Relaxed crystal structures

Ti5VC4 (C2/m), relaxed in r2SCAN:
{"group": "C2/m", "cell": {"a": 13.379, "b": 3.023, "c": 5.968, "beta": 103.65}, "sites": [["V", "2a", 0, 0, 0], ["Ti", "4i", 0.3346, 0, 0.6521], ["Ti", "4i", 0.3413, 0, 0.1715], ["Ti", "2c", 0, 0, 0.5], ["C", "4i", 0.1698, 0, 0.5968], ["C", "4i", 0.5008, 0, 0.2417]]}

Ti3C2 (C2/m), relaxed in r2SCAN:
{"group": "C2/m", "cell": {"a": 13.261, "b": 3.078, "c": 6.108, "beta": 104.48}, "sites": [["Ti", "2a", 0, 0, 0], ["Ti", "4i", 0.3352, 0, 0.6461], ["Ti", "4i", 0.3374, 0, 0.1783], ["Ti", "2c", 0, 0, 0.5], ["C", "4i", 0.1703, 0, 0.5952], ["C", "4i", 0.4985, 0, 0.2451]]}

Zr18BeC12 (Cm), no spin, relaxed in r2SCAN:
{"group": "Cm", "cell": {"a": 14.527, "b": 10.037, "c": 6.765, "beta": 103.42}, "sites": [["Zr", "2a", 0, 0, 0], ["Zr", "4b", 0.0044, 0.3319, 0.0025], ["Zr", "2a", 0.0019, 0, 0.4993], ["Zr", "4b", 0.0033, 0.3335, 0.503], ["Zr", "2a", 0.337, 0, 0.6572], ["Zr", "4b", 0.3372, 0.3334, 0.6496], ["Zr", "2a", 0.6694, 0, 0.3512], ["Zr", "4b", 0.6684, 0.3334, 0.3537], ["Zr", "2a", 0.3449, 0, 0.1947], ["Zr", "4b", 0.34, 0.329, 0.1865], ["Zr", "2a", 0.666, 0, 0.8166], ["Zr", "4b", 0.6641, 0.3317, 0.8128], ["C", "2a", 0.1705, 0, 0.5874], ["C", "4b", 0.171, 0.3367, 0.589], ["C", "2a", 0.8338, 0, 0.4081], ["C", "4b", 0.8367, 0.3332, 0.4201], ["C", "2a", 0.5043, 0, 0.2492], ["C", "4b", 0.4991, 0.3314, 0.2473], ["C", "2a", 0.505, 0, 0.758], ["C", "4b", 0.5025, 0.332, 0.7522], ["Be", "2a", 0.174, 0, 0.0806]]}

Zr3C2 (C2/m), no spin, relaxed in r2SCAN:
{"group": "C2/m", "cell": {"a": 14.455, "b": 3.342, "c": 6.693, "beta": 103.96}, "sites": [["Zr", "2a", 0, 0, 0], ["Zr", "4i", 0.3349, 0, 0.6493], ["Zr", "4i", 0.3376, 0, 0.1816], ["Zr", "2c", 0, 0, 0.5], ["C", "4i", 0.1689, 0, 0.5903], ["C", "4i", 0.4981, 0, 0.2459]]}
